Relaxed surfaces of Cs2WSO3 (P-3)

Miller indices refer to the conventional cell with roughly a = 6.7 Å, c = 9.4 Å. A slab's termination, or an adsorbate's site, needn't be the most stable one. Unless it was free, the lattice is the bulk crystal's, which may come from another functional.

A (0001) slab (16 Cs, 24 O, 8 S and 8 W atoms), relaxed in r2SCAN with the first 30 atoms held:
56
Lattice="6.7882 0 0 0 11.7575 0 0 0 35.3236" pbc="T T F"
Cs 0 0 12.926
Cs 3.394 5.879 12.926
Cs 3.394 1.96 14.341
Cs 0 7.838 14.341
O 0.313 2.292 14.786
O 5.222 4.462 14.786
O 1.253 5.004 14.786
O 3.707 8.171 14.786
O 1.828 10.34 14.786
O 4.647 10.883 14.786
W 0 3.919 15.427
W 3.394 9.798 15.427
S 0 3.919 17.637
S 3.394 9.798 17.637
Cs 0 0 17.662
S 3.394 1.96 17.686
Cs 3.394 5.879 17.662
S 0 7.838 17.686
W 3.394 1.96 19.897
W 0 7.838 19.897
O 2.141 0.875 20.537
O 4.96 1.417 20.537
O 3.081 3.587 20.537
O 5.535 6.754 20.537
O 1.566 7.296 20.537
O 6.475 9.466 20.537
Cs 0 3.919 20.982
Cs 3.394 9.798 20.982
Cs 0 0 22.398
Cs 3.394 5.879 22.398
Cs 6.655 11.389 8.1
S 6.2 7.61 8.329
S 3.14 1.001 8.568
Cs 1.06 4.37 9.388
O 5.942 2.075 9.905
W 4.228 1.898 10.311
W 6.726 8.092 10.43
O 0.337 9.825 10.557
O 3.522 3.446 10.784
O 1.339 7.16 10.98
O 5.379 7.766 11.53
Cs 3.24 9.759 11.468
O 4.115 0.785 11.685
O 6.068 5.094 23.638
O 4.803 9.871 23.793
Cs 0.154 7.878 23.856
O 2.055 10.477 24.343
O 6.66 2.433 24.539
O 3.058 7.811 24.766
W 3.456 9.544 24.894
W 5.955 3.981 25.012
O 4.24 3.804 25.418
Cs 2.334 1.509 25.936
S 0.254 4.878 26.755
S 3.982 10.026 26.995
Cs 3.527 6.247 27.223

A (11-20) slab (16 Cs, 24 O, 8 S and 8 W atoms), relaxed in r2SCAN with the first 24 atoms held:
56
Lattice="9.4718 0 0 0 11.7575 0 0 0 29.6937" pbc="T T F"
O 7.611 8.171 12.837
W 2.501 1.96 13.15
S 4.711 1.96 13.15
Cs 8.056 1.96 13.15
Cs 0 5.879 13.15
Cs 4.736 5.879 13.15
Cs 1.416 9.798 13.15
S 4.761 9.798 13.15
W 6.971 9.798 13.15
O 1.861 3.587 13.463
O 1.861 0.875 14.403
O 7.611 10.34 14.715
O 1.861 7.296 14.978
O 7.611 5.004 15.291
O 7.611 2.292 16.231
Cs 0 0 16.544
Cs 4.736 0 16.544
Cs 1.416 3.919 16.544
S 4.761 3.919 16.544
W 6.971 3.919 16.544
W 2.501 7.838 16.544
S 4.711 7.838 16.544
Cs 8.056 7.838 16.544
O 1.861 9.466 16.857
S 3.628 7.747 8.435
O 0.46 8.812 8.702
S 5.173 3.959 9.013
O 8.406 4.644 9.122
Cs 0.046 0.039 9.544
Cs 1.897 4.664 9.483
Cs 7.339 7.523 9.528
W 1.935 8.536 9.641
W 7.145 3.787 10.022
O 7.584 2.08 10.218
Cs 4.801 0.18 10.254
O 2.345 10.1 10.369
O 1.527 7.388 10.944
O 1.898 1.419 11.573
O 7.1 4.527 11.635
O 7.581 10.87 11.869
O 1.891 6.766 17.825
O 2.371 1.352 18.059
O 7.574 4.459 18.121
O 7.945 10.248 18.75
O 7.127 7.536 19.325
Cs 4.671 5.699 19.44
O 1.887 3.799 19.475
W 2.327 2.091 19.672
Cs 9.426 5.839 20.15
W 7.537 9.1 20.052
Cs 7.575 1.215 20.211
Cs 2.133 10.113 20.166
O 1.066 1.234 20.572
S 4.299 1.919 20.68
O 9.011 8.824 20.992
S 5.844 9.889 21.259

A (10-11) slab (24 Cs, 36 O, 12 S and 12 W atoms), relaxed in r2SCAN with the first 30 atoms held:
84
Lattice="11.6531 0 0 -3.9543 12.9877 0 0 0 31.3646" pbc="T T F"
Cs 7.699 2.344 13.185
Cs 5.722 8.838 13.185
S 1.892 0.576 14.03
S -0.085 7.07 14.03
Cs 4.571 4.94 14.103
Cs 2.594 11.433 14.103
O 4.939 1.831 14.151
O 2.962 8.325 14.151
O 8.146 4.719 14.909
O 6.169 11.212 14.909
W 3.689 1.123 15.196
W 1.712 7.617 15.196
O 9.029 0.838 15.37
O 7.052 7.332 15.37
Cs -0.105 3.516 15.682
Cs -2.082 10.01 15.682
O 2.415 6.194 15.995
O 0.437 12.688 15.995
W 7.755 5.909 16.169
W 5.777 12.403 16.169
O 3.297 2.313 16.455
O 1.32 8.807 16.455
O 6.504 5.201 17.214
O 4.527 11.695 17.214
Cs 6.872 2.092 17.261
S 9.551 6.456 17.334
Cs 4.895 8.586 17.261
S 7.574 12.95 17.334
Cs 3.745 4.688 18.18
Cs 1.767 11.182 18.18
Cs -3.218 12.66 8.322
Cs 8.237 3.396 8.509
O -2.878 9.753 8.602
S 4.238 4.533 8.692
Cs 6.022 8.656 8.667
O 3.43 10.137 9.447
O 5.769 11.756 9.408
O 7.03 5.878 9.66
S 6.876 0.465 9.777
W 4.145 11.601 10.107
O -1.159 8.002 10.18
W -2.213 9.411 10.209
W 5.48 5.342 10.338
O 10.397 3.887 10.38
O 0.587 1.642 10.47
Cs 1.764 7.75 10.846
S -1.132 11.221 10.95
Cs 3.735 1.706 11.069
O 4.725 6.729 11.15
O 8.054 9.038 11.265
W -0.085 3.011 11.383
O 5.826 4.088 11.551
O 4.365 11.351 11.853
Cs 9.04 6.09 11.989
S 1.555 4.337 12.116
Cs 7.228 12.282 12.199
O 10.676 2.365 12.764
O -1.21 11.161 18.601
Cs 2.238 1.244 19.166
S 7.911 9.189 19.249
Cs 0.426 7.436 19.376
O 5.101 2.175 19.512
O 3.641 9.438 19.814
W -2.102 10.515 19.982
O 1.412 4.488 20.099
O 4.742 6.796 20.215
Cs 5.731 11.82 20.296
S 10.598 2.305 20.414
Cs 7.702 5.776 20.519
O -2.774 11.884 20.894
W 3.986 8.184 21.027
O -0.931 9.639 20.985
W 0.026 4.115 21.156
O -1.028 5.524 21.185
W 5.321 1.924 21.258
S 6.544 0.073 21.588
O 2.437 7.648 21.704
O 6.037 3.388 21.917
O 3.697 1.77 21.957
Cs 3.444 4.87 22.697
S 5.228 8.993 22.673
O 0.691 3.773 22.763
Cs 1.23 10.13 22.856
Cs 1.031 0.866 23.043
